Relaxed structures: Fm-3m LiCl(100) on I-42d CuBSe2(101)

9 cells of LiCl(100) on 4 of CuBSe2(101), with [01-1] along [010]; the film is strained by +1.9% and −2.2% in the plane and +0.2% along its normal. The learned potential PET-MAD placed the film on the substrate, for up to three pairs of terminations. DFT then relaxed up to 6 Å on each side of the interface, with the rest of the substrate held and the rest of the film rigid, and the same atoms of each slab alone.

The interface (32 B, 72 Cl, 32 Cu, 72 Li and 64 Se atoms), relaxed in r2SCAN+rVV10:
272
Lattice="-10.5466 0 0 0 -10.9908 0 0 0 51.2" pbc="T T F"
Se -6.628 -10.466 6.683
Se -1.355 -10.466 6.683
Se -9.264 -4.971 6.683
Se -3.991 -4.971 6.683
Se -6.82 -7.179 7.38
Se -1.547 -7.179 7.38
Se -9.457 -1.684 7.38
Se -4.183 -1.684 7.38
B -7.62 -8.999 7.566
B -2.347 -8.999 7.566
B -10.257 -3.503 7.566
B -4.984 -3.503 7.566
B -7.918 -5.579 8.1
B -2.644 -5.579 8.1
B -5.281 -0.084 8.1
B -0.008 -0.084 8.1
Se -9.309 -9.359 8.496
Se -4.036 -9.359 8.496
Se -6.673 -3.863 8.496
Se -1.399 -3.863 8.496
Cu -5.331 -7.52 9.228
Cu -0.058 -7.52 9.228
Cu -7.968 -2.025 9.228
Cu -2.695 -2.025 9.228
Se -8.979 -5.922 9.855
Se -3.705 -5.922 9.855
Se -6.342 -0.426 9.855
Se -1.069 -0.426 9.855
Cu -7.906 -9.701 10.387
Cu -2.633 -9.701 10.387
Cu -10.543 -4.206 10.387
Cu -5.27 -4.206 10.387
Se -6.594 -7.894 11.203
Se -1.321 -7.894 11.203
Se -9.231 -2.399 11.203
Se -3.957 -2.399 11.203
B -7.912 -6.333 11.579
B -2.639 -6.333 11.579
B -5.276 -0.838 11.579
B -0.002 -0.838 11.579
Se -9.472 -10.131 12.147
Se -4.198 -10.131 12.147
Se -6.835 -4.635 12.147
Se -1.562 -4.635 12.147
B -5.273 -8.44 12.725
B 0 -8.44 12.725
B -7.91 -2.945 12.725
B -2.637 -2.945 12.725
Se -9.228 -6.867 13.09
Se -3.955 -6.867 13.09
Se -6.592 -1.372 13.09
Se -1.318 -1.372 13.09
Cu -7.91 -10.556 13.882
Cu -2.637 -10.556 13.882
Cu -5.273 -5.06 13.882
Cu 0 -5.06 13.882
Se -6.348 -8.865 14.46
Se -1.075 -8.865 14.46
Se -8.985 -3.37 14.46
Se -3.712 -3.37 14.46
Cu -7.91 -7.175 15.039
Cu -2.637 -7.175 15.039
Cu -5.273 -1.68 15.039
Cu 0 -1.68 15.039
Se -9.228 -10.864 15.83
Se -3.955 -10.864 15.83
Se -6.592 -5.369 15.83
Se -1.318 -5.369 15.83
B -5.273 -9.291 16.195
B 0 -9.291 16.195
B -7.91 -3.795 16.195
B -2.637 -3.795 16.195
Se -9.472 -7.601 16.774
Se -4.198 -7.601 16.774
Se -6.835 -2.105 16.774
Se -1.562 -2.105 16.774
B -5.273 -5.91 17.352
B 0 -5.91 17.352
B -7.91 -0.415 17.352
B -2.637 -0.415 17.352
Se -6.592 -9.832 17.717
Se -1.318 -9.832 17.717
Se -9.228 -4.337 17.717
Se -3.955 -4.337 17.717
Cu -7.91 -8.025 18.509
Cu -2.637 -8.025 18.509
Cu -5.273 -2.53 18.509
Cu 0 -2.53 18.509
Se -6.357 -6.329 19.073
Se -1.082 -6.332 19.075
Se -8.998 -0.832 19.097
Se -3.706 -0.845 19.101
Cu -5.286 -10.172 19.661
Cu -0.05 -10.163 19.72
Cu -7.92 -4.661 19.659
Cu -2.656 -4.659 19.678
Se -9.239 -8.346 20.438
Se -3.994 -8.331 20.396
Se -6.62 -2.836 20.416
Se -1.339 -2.841 20.436
B -5.281 -6.767 20.803
B -0.002 -6.772 20.799
B -7.914 -1.282 20.832
B -2.634 -1.28 20.851
Se -6.835 -10.577 21.383
Se -9.479 -5.085 21.365
Se -4.236 -5.063 21.387
Se -1.616 -10.557 21.464
B -0.049 -3.406 21.946
B -7.921 -8.876 21.972
B -2.778 -8.844 21.971
B -5.385 -3.385 21.963
Se -6.61 -7.274 22.312
Se -1.42 -7.261 22.291
Se -9.259 -1.825 22.348
Se -4.017 -1.813 22.358
Cu -10.286 -10.723 22.838
Cu -5.056 -10.74 22.854
Cu -7.712 -5.23 22.854
Cu -2.478 -5.2 22.884
Cu -10.458 -8.269 23.594
Se -8.566 -9.39 23.842
Se -3.562 -9.226 23.797
Se -0.735 -3.921 23.788
Se -6.08 -3.839 23.808
Cu -2.674 -2.783 23.917
Cu -8.153 -2.925 24.092
Cu -5.201 -7.644 24.157
Cl -5.678 -6.653 26.212
Cl -9.078 -2.783 26.289
Cl -2.169 -6.502 26.546
Li -0.379 -4.782 26.512
Cl -5.71 -10.234 26.626
Li -7.54 -8.456 26.576
Li -3.818 -8.413 26.619
Cl -9.184 -6.513 26.568
Cl -2.305 -2.766 26.558
Li -7.423 -4.68 26.678
Li -3.968 -4.67 26.687
Cl -2.133 -10.213 26.789
Li -0.418 -8.374 26.823
Li -7.398 -0.997 26.829
Li -3.985 -0.975 26.844
Li -0.45 -0.985 26.773
Cl -9.253 -10.246 26.86
Cl -5.682 -2.843 26.899
Li -9.205 -6.514 29.122
Li -2.173 -6.504 29.118
Cl -0.405 -4.644 29.099
Li -5.698 -10.156 29.161
Li -2.179 -10.18 29.226
Cl -7.431 -8.325 29.177
Cl -3.949 -8.324 29.17
Cl -7.455 -4.728 29.174
Cl -3.937 -4.744 29.189
Li -2.201 -2.863 29.202
Cl -0.417 -1.105 29.231
Li -9.207 -10.184 29.261
Cl -0.422 -8.309 29.251
Li -5.69 -6.564 29.314
Li -9.2 -2.871 29.303
Li -5.688 -2.851 29.27
Cl -7.472 -1.045 29.274
Cl -3.931 -1.008 29.285
Cl -9.209 -10.188 31.761
Cl -5.693 -10.188 31.761
Cl -2.178 -10.188 31.761
Li -7.451 -8.357 31.761
Li -3.936 -8.357 31.761
Li -0.42 -8.357 31.761
Cl -9.209 -6.525 31.761
Cl -5.693 -6.525 31.761
Cl -2.178 -6.525 31.761
Li -7.451 -4.693 31.761
Li -3.936 -4.693 31.761
Li -0.42 -4.693 31.761
Cl -9.209 -2.861 31.761
Cl -5.693 -2.861 31.761
Cl -2.178 -2.861 31.761
Li -7.451 -1.029 31.761
Li -3.936 -1.029 31.761
Li -0.42 -1.029 31.761
Li -9.209 -10.188 34.309
Li -5.693 -10.188 34.309
Li -2.178 -10.188 34.309
Cl -7.451 -8.357 34.309
Cl -3.936 -8.357 34.309
Cl -0.42 -8.357 34.309
Li -9.209 -6.525 34.309
Li -5.693 -6.525 34.309
Li -2.178 -6.525 34.309
Cl -7.451 -4.693 34.309
Cl -3.936 -4.693 34.309
Cl -0.42 -4.693 34.309
Li -9.209 -2.861 34.309
Li -5.693 -2.861 34.309
Li -2.178 -2.861 34.309
Cl -7.451 -1.029 34.309
Cl -3.936 -1.029 34.309
Cl -0.42 -1.029 34.309
Cl -9.209 -10.188 36.856
Cl -5.693 -10.188 36.856
Cl -2.178 -10.188 36.856
Li -7.451 -8.357 36.856
Li -3.936 -8.357 36.856
Li -0.42 -8.357 36.856
Cl -9.209 -6.525 36.856
Cl -5.693 -6.525 36.856
Cl -2.178 -6.525 36.856
Li -7.451 -4.693 36.856
Li -3.936 -4.693 36.856
Li -0.42 -4.693 36.856
Cl -9.209 -2.861 36.856
Cl -5.693 -2.861 36.856
Cl -2.178 -2.861 36.856
Li -7.451 -1.029 36.856
Li -3.936 -1.029 36.856
Li -0.42 -1.029 36.856
Li -9.209 -10.188 39.404
Li -5.693 -10.188 39.404
Li -2.178 -10.188 39.404
Cl -7.451 -8.357 39.404
Cl -3.936 -8.357 39.404
Cl -0.42 -8.357 39.404
Li -9.209 -6.525 39.404
Li -5.693 -6.525 39.404
Li -2.178 -6.525 39.404
Cl -7.451 -4.693 39.404
Cl -3.936 -4.693 39.404
Cl -0.42 -4.693 39.404
Li -9.209 -2.861 39.404
Li -5.693 -2.861 39.404
Li -2.178 -2.861 39.404
Cl -7.451 -1.029 39.404
Cl -3.936 -1.029 39.404
Cl -0.42 -1.029 39.404
Cl -9.209 -10.191 41.924
Cl -5.693 -10.191 41.924
Cl -2.178 -10.191 41.924
Cl -9.209 -6.528 41.924
Cl -5.693 -6.528 41.924
Cl -2.178 -6.528 41.924
Cl -9.209 -2.864 41.924
Cl -5.693 -2.864 41.924
Cl -2.178 -2.864 41.924
Li -7.442 -8.351 41.99
Li -3.927 -8.351 41.99
Li -0.411 -8.351 41.99
Li -7.442 -4.687 41.99
Li -3.927 -4.687 41.99
Li -0.411 -4.687 41.99
Li -7.442 -1.024 41.99
Li -3.927 -1.024 41.99
Li -0.411 -1.024 41.99
Li -9.206 -10.185 44.355
Li -5.691 -10.185 44.355
Li -2.175 -10.185 44.355
Li -9.206 -6.522 44.355
Li -5.691 -6.522 44.355
Li -2.175 -6.522 44.355
Li -9.206 -2.858 44.355
Li -5.691 -2.858 44.355
Li -2.175 -2.858 44.355
Cl -7.448 -8.359 44.531
Cl -3.933 -8.359 44.531
Cl -0.417 -8.359 44.531
Cl -7.448 -4.696 44.531
Cl -3.933 -4.696 44.531
Cl -0.417 -4.696 44.531
Cl -7.448 -1.032 44.531
Cl -3.933 -1.032 44.531
Cl -0.417 -1.032 44.531

The strained slab of Fm-3m LiCl(100) alone (72 Cl and 72 Li atoms), relaxed in r2SCAN+rVV10:
144
Lattice="-10.5466 0 0 0 -10.9908 0 0 0 32" pbc="T T F"
Cl -9.214 -10.174 7.054
Cl -5.7 -10.185 7.053
Cl -2.178 -10.167 7.054
Cl -9.214 -6.505 7.052
Cl -5.696 -6.522 7.051
Cl -2.183 -6.504 7.053
Cl -9.218 -2.851 7.062
Cl -5.697 -2.856 7.05
Cl -2.183 -2.842 7.061
Li -7.448 -8.341 7.239
Li -3.941 -8.33 7.239
Li -0.425 -8.335 7.236
Li -7.459 -4.678 7.242
Li -3.941 -4.677 7.24
Li -0.424 -4.668 7.239
Li -7.463 -1.021 7.236
Li -3.937 -1.014 7.235
Li -0.426 -1.008 7.238
Li -9.215 -10.171 9.574
Li -5.699 -10.172 9.573
Li -2.182 -10.168 9.578
Li -9.213 -6.506 9.582
Li -5.699 -6.511 9.588
Li -2.183 -6.503 9.583
Li -9.215 -2.84 9.588
Li -5.7 -2.844 9.577
Li -2.185 -2.838 9.58
Cl -7.459 -8.345 9.661
Cl -3.935 -8.344 9.662
Cl -0.423 -8.34 9.658
Cl -7.454 -4.681 9.662
Cl -3.939 -4.677 9.658
Cl -0.426 -4.674 9.661
Cl -7.454 -1.016 9.659
Cl -3.941 -1.014 9.657
Cl -0.423 -1.014 9.659
Cl -9.214 -10.171 12.18
Cl -5.698 -10.171 12.18
Cl -2.183 -10.171 12.18
Li -7.456 -8.34 12.18
Li -3.94 -8.34 12.18
Li -0.425 -8.34 12.18
Cl -9.214 -6.508 12.18
Cl -5.698 -6.508 12.18
Cl -2.183 -6.508 12.18
Li -7.456 -4.676 12.18
Li -3.94 -4.676 12.18
Li -0.425 -4.676 12.18
Cl -9.214 -2.844 12.18
Cl -5.698 -2.844 12.18
Cl -2.183 -2.844 12.18
Li -7.456 -1.012 12.18
Li -3.94 -1.012 12.18
Li -0.425 -1.012 12.18
Li -9.214 -10.171 14.728
Li -5.698 -10.171 14.728
Li -2.183 -10.171 14.728
Cl -7.456 -8.34 14.728
Cl -3.94 -8.34 14.728
Cl -0.425 -8.34 14.728
Li -9.214 -6.508 14.728
Li -5.698 -6.508 14.728
Li -2.183 -6.508 14.728
Cl -7.456 -4.676 14.728
Cl -3.94 -4.676 14.728
Cl -0.425 -4.676 14.728
Li -9.214 -2.844 14.728
Li -5.698 -2.844 14.728
Li -2.183 -2.844 14.728
Cl -7.456 -1.012 14.728
Cl -3.94 -1.012 14.728
Cl -0.425 -1.012 14.728
Cl -9.214 -10.171 17.275
Cl -5.698 -10.171 17.275
Cl -2.183 -10.171 17.275
Li -7.456 -8.34 17.275
Li -3.94 -8.34 17.275
Li -0.425 -8.34 17.275
Cl -9.214 -6.508 17.275
Cl -5.698 -6.508 17.275
Cl -2.183 -6.508 17.275
Li -7.456 -4.676 17.275
Li -3.94 -4.676 17.275
Li -0.425 -4.676 17.275
Cl -9.214 -2.844 17.275
Cl -5.698 -2.844 17.275
Cl -2.183 -2.844 17.275
Li -7.456 -1.012 17.275
Li -3.94 -1.012 17.275
Li -0.425 -1.012 17.275
Li -9.214 -10.171 19.823
Li -5.698 -10.171 19.823
Li -2.183 -10.171 19.823
Cl -7.456 -8.34 19.823
Cl -3.94 -8.34 19.823
Cl -0.425 -8.34 19.823
Li -9.214 -6.508 19.823
Li -5.698 -6.508 19.823
Li -2.183 -6.508 19.823
Cl -7.456 -4.676 19.823
Cl -3.94 -4.676 19.823
Cl -0.425 -4.676 19.823
Li -9.214 -2.844 19.823
Li -5.698 -2.844 19.823
Li -2.183 -2.844 19.823
Cl -7.456 -1.012 19.823
Cl -3.94 -1.012 19.823
Cl -0.425 -1.012 19.823
Cl -9.214 -10.175 22.343
Cl -5.698 -10.175 22.343
Cl -2.183 -10.175 22.343
Cl -9.214 -6.511 22.343
Cl -5.698 -6.511 22.343
Cl -2.183 -6.511 22.343
Cl -9.214 -2.847 22.343
Cl -5.698 -2.847 22.343
Cl -2.183 -2.847 22.343
Li -7.447 -8.334 22.409
Li -3.932 -8.334 22.409
Li -0.416 -8.334 22.409
Li -7.447 -4.67 22.409
Li -3.932 -4.67 22.409
Li -0.416 -4.67 22.409
Li -7.447 -1.007 22.409
Li -3.932 -1.007 22.409
Li -0.416 -1.007 22.409
Li -9.211 -10.168 24.774
Li -5.696 -10.168 24.774
Li -2.18 -10.168 24.774
Li -9.211 -6.505 24.774
Li -5.696 -6.505 24.774
Li -2.18 -6.505 24.774
Li -9.211 -2.841 24.774
Li -5.696 -2.841 24.774
Li -2.18 -2.841 24.774
Cl -7.453 -8.342 24.95
Cl -3.938 -8.342 24.95
Cl -0.422 -8.342 24.95
Cl -7.453 -4.679 24.95
Cl -3.938 -4.679 24.95
Cl -0.422 -4.679 24.95
Cl -7.453 -1.015 24.95
Cl -3.938 -1.015 24.95
Cl -0.422 -1.015 24.95

The interface (32 B, 72 Cl, 32 Cu, 72 Li and 64 Se atoms), relaxed in r2SCAN+rVV10:
272
Lattice="-10.5466 0 0 0 -10.9908 0 0 0 51.84" pbc="T T F"
Se -8.588 -8.335 6.811
Se -3.314 -8.335 6.811
Se -5.951 -2.84 6.811
Se -0.678 -2.84 6.811
Cu -10.464 -9.468 7.081
Cu -5.19 -9.468 7.081
Cu -7.827 -3.973 7.081
Cu -2.554 -3.973 7.081
Cu -10.296 -7.067 7.864
Cu -5.023 -7.067 7.864
Cu -7.66 -1.572 7.864
Cu -2.386 -1.572 7.864
Se -6.666 -10.48 8.413
Se -1.393 -10.48 8.413
Se -9.303 -4.985 8.413
Se -4.029 -4.985 8.413
B -7.97 -8.834 8.712
B -2.696 -8.834 8.712
B -5.333 -3.339 8.712
B -0.06 -3.339 8.712
Se -6.838 -7.171 9.341
Se -1.565 -7.171 9.341
Se -9.474 -1.675 9.341
Se -4.201 -1.675 9.341
B -10.544 -10.966 9.91
B -5.271 -10.966 9.91
B -7.907 -5.471 9.91
B -2.634 -5.471 9.91
Se -9.243 -9.391 10.277
Se -3.97 -9.391 10.277
Se -6.607 -3.896 10.277
Se -1.334 -3.896 10.277
Cu -5.276 -7.581 11.066
Cu -0.003 -7.581 11.066
Cu -7.912 -2.085 11.066
Cu -2.639 -2.085 11.066
Se -8.985 -5.902 11.642
Se -3.711 -5.902 11.642
Se -6.348 -0.406 11.642
Se -1.075 -0.406 11.642
Cu -7.91 -9.706 12.216
Cu -2.637 -9.706 12.216
Cu -5.273 -4.21 12.216
Cu 0 -4.21 12.216
Se -6.592 -7.899 13.008
Se -1.318 -7.899 13.008
Se -9.228 -2.403 13.008
Se -3.955 -2.403 13.008
B -7.91 -6.325 13.373
B -2.637 -6.325 13.373
B -5.273 -0.83 13.373
B 0 -0.83 13.373
Se -9.472 -10.131 13.951
Se -4.198 -10.131 13.951
Se -6.835 -4.635 13.951
Se -1.562 -4.635 13.951
B -5.273 -8.44 14.53
B 0 -8.44 14.53
B -7.91 -2.945 14.53
B -2.637 -2.945 14.53
Se -9.228 -6.867 14.894
Se -3.955 -6.867 14.894
Se -6.592 -1.372 14.894
Se -1.318 -1.372 14.894
Cu -7.91 -10.556 15.686
Cu -2.637 -10.556 15.686
Cu -5.273 -5.06 15.686
Cu 0 -5.06 15.686
Se -6.348 -8.865 16.265
Se -1.075 -8.865 16.265
Se -8.985 -3.37 16.265
Se -3.712 -3.37 16.265
Cu -7.91 -7.175 16.843
Cu -2.637 -7.175 16.843
Cu -5.273 -1.68 16.843
Cu 0 -1.68 16.843
Se -9.228 -10.864 17.635
Se -3.955 -10.864 17.635
Se -6.592 -5.369 17.635
Se -1.318 -5.369 17.635
B -5.273 -9.291 18
B 0 -9.291 18
B -7.91 -3.795 18
B -2.637 -3.795 18
Se -9.472 -7.601 18.578
Se -4.198 -7.601 18.578
Se -6.835 -2.105 18.578
Se -1.562 -2.105 18.578
B -5.283 -5.903 19.143
B -0.011 -5.905 19.147
B -7.921 -0.408 19.148
B -2.645 -0.407 19.147
Se -6.603 -9.836 19.525
Se -1.325 -9.838 19.527
Se -9.242 -4.34 19.519
Se -3.964 -4.341 19.522
Cu -7.932 -8.04 20.373
Cu -2.646 -8.034 20.363
Cu -5.28 -2.539 20.366
Cu -0.01 -2.536 20.366
Se -6.355 -6.314 20.855
Se -1.074 -6.313 20.869
Se -8.989 -0.809 20.871
Se -3.709 -0.813 20.868
Cu -5.358 -10.207 21.511
Cu -0.091 -10.203 21.527
Cu -8.002 -4.72 21.501
Cu -2.712 -4.709 21.503
Se -9.338 -8.373 22.241
Se -4.065 -8.371 22.215
Se -6.712 -2.883 22.203
Se -1.421 -2.875 22.224
B -5.294 -6.651 22.591
B -0.023 -6.654 22.622
B -7.92 -1.168 22.607
B -2.656 -1.162 22.616
B -7.622 -8.736 23.114
B -2.373 -8.729 23.126
B -10.26 -3.243 23.103
B -4.998 -3.247 23.062
Se -9.473 -5.068 23.348
Se -4.209 -5.066 23.33
Se -6.836 -10.563 23.36
Se -1.578 -10.556 23.374
Se -6.621 -7.272 24.006
Se -1.385 -7.258 24.016
Se -9.253 -1.8 24.017
Se -4.013 -1.805 23.992
Cl -10.356 -8.66 27.148
Cl -3.357 -8.637 27.051
Cl -10.388 -4.964 27.103
Cl -6.86 -4.974 27.089
Cl -3.35 -4.952 27.125
Cl -6.853 -1.314 27.109
Cl -6.886 -8.675 27.208
Li -1.581 -6.807 27.235
Li -8.615 -3.131 27.246
Cl -10.411 -1.305 27.22
Li -8.63 -10.48 27.339
Li -5.114 -10.469 27.31
Li -1.584 -10.455 27.316
Li -8.627 -6.796 27.302
Li -5.119 -6.818 27.262
Li -5.095 -3.143 27.326
Li -1.616 -3.137 27.338
Cl -3.337 -1.276 27.28
Li -10.38 -8.635 29.681
Li -6.87 -8.641 29.703
Li -3.351 -8.628 29.673
Cl -8.626 -6.794 29.733
Cl -5.105 -6.804 29.716
Cl -1.595 -6.807 29.706
Li -10.383 -4.969 29.671
Li -6.867 -4.97 29.669
Li -3.349 -4.98 29.672
Cl -8.618 -3.149 29.718
Cl -5.116 -3.149 29.746
Li -10.387 -1.314 29.709
Li -6.866 -1.314 29.679
Li -3.347 -1.293 29.732
Cl -8.623 -10.482 29.761
Cl -5.111 -10.458 29.751
Cl -1.593 -10.439 29.758
Cl -1.592 -3.156 29.762
Li -8.624 -10.468 32.273
Li -5.108 -10.468 32.273
Li -1.593 -10.468 32.273
Cl -10.382 -8.636 32.273
Cl -6.866 -8.636 32.273
Cl -3.351 -8.636 32.273
Li -8.624 -6.804 32.273
Li -5.108 -6.804 32.273
Li -1.593 -6.804 32.273
Cl -10.382 -4.972 32.273
Cl -6.866 -4.972 32.273
Cl -3.351 -4.972 32.273
Li -8.624 -3.14 32.273
Li -5.108 -3.14 32.273
Li -1.593 -3.14 32.273
Cl -10.382 -1.309 32.273
Cl -6.866 -1.309 32.273
Cl -3.351 -1.309 32.273
Cl -8.624 -10.468 34.821
Cl -5.108 -10.468 34.821
Cl -1.593 -10.468 34.821
Li -10.382 -8.636 34.821
Li -6.866 -8.636 34.821
Li -3.351 -8.636 34.821
Cl -8.624 -6.804 34.821
Cl -5.108 -6.804 34.821
Cl -1.593 -6.804 34.821
Li -10.382 -4.972 34.821
Li -6.866 -4.972 34.821
Li -3.351 -4.972 34.821
Cl -8.624 -3.14 34.821
Cl -5.108 -3.14 34.821
Cl -1.593 -3.14 34.821
Li -10.382 -1.309 34.821
Li -6.866 -1.309 34.821
Li -3.351 -1.309 34.821
Li -8.624 -10.468 37.369
Li -5.108 -10.468 37.369
Li -1.593 -10.468 37.369
Cl -10.382 -8.636 37.369
Cl -6.866 -8.636 37.369
Cl -3.351 -8.636 37.369
Li -8.624 -6.804 37.369
Li -5.108 -6.804 37.369
Li -1.593 -6.804 37.369
Cl -10.382 -4.972 37.369
Cl -6.866 -4.972 37.369
Cl -3.351 -4.972 37.369
Li -8.624 -3.14 37.369
Li -5.108 -3.14 37.369
Li -1.593 -3.14 37.369
Cl -10.382 -1.309 37.369
Cl -6.866 -1.309 37.369
Cl -3.351 -1.309 37.369
Cl -8.624 -10.468 39.916
Cl -5.108 -10.468 39.916
Cl -1.593 -10.468 39.916
Li -10.382 -8.636 39.916
Li -6.866 -8.636 39.916
Li -3.351 -8.636 39.916
Cl -8.624 -6.804 39.916
Cl -5.108 -6.804 39.916
Cl -1.593 -6.804 39.916
Li -10.382 -4.972 39.916
Li -6.866 -4.972 39.916
Li -3.351 -4.972 39.916
Cl -8.624 -3.14 39.916
Cl -5.108 -3.14 39.916
Cl -1.593 -3.14 39.916
Li -10.382 -1.309 39.916
Li -6.866 -1.309 39.916
Li -3.351 -1.309 39.916
Cl -10.382 -8.639 42.436
Cl -6.866 -8.639 42.436
Cl -3.351 -8.639 42.436
Cl -10.382 -4.975 42.436
Cl -6.866 -4.975 42.436
Cl -3.351 -4.975 42.436
Cl -10.382 -1.312 42.436
Cl -6.866 -1.312 42.436
Cl -3.351 -1.312 42.436
Li -8.615 -10.462 42.502
Li -5.1 -10.462 42.502
Li -1.584 -10.462 42.502
Li -8.615 -6.798 42.502
Li -5.1 -6.798 42.502
Li -1.584 -6.798 42.502
Li -8.615 -3.135 42.502
Li -5.1 -3.135 42.502
Li -1.584 -3.135 42.502
Li -10.379 -8.633 44.867
Li -6.864 -8.633 44.867
Li -3.348 -8.633 44.867
Li -10.379 -4.969 44.867
Li -6.864 -4.969 44.867
Li -3.348 -4.969 44.867
Li -10.379 -1.306 44.867
Li -6.864 -1.306 44.867
Li -3.348 -1.306 44.867
Cl -8.621 -10.47 45.043
Cl -5.106 -10.47 45.043
Cl -1.59 -10.47 45.043
Cl -8.621 -6.807 45.043
Cl -5.106 -6.807 45.043
Cl -1.59 -6.807 45.043
Cl -8.621 -3.143 45.043
Cl -5.106 -3.143 45.043
Cl -1.59 -3.143 45.043
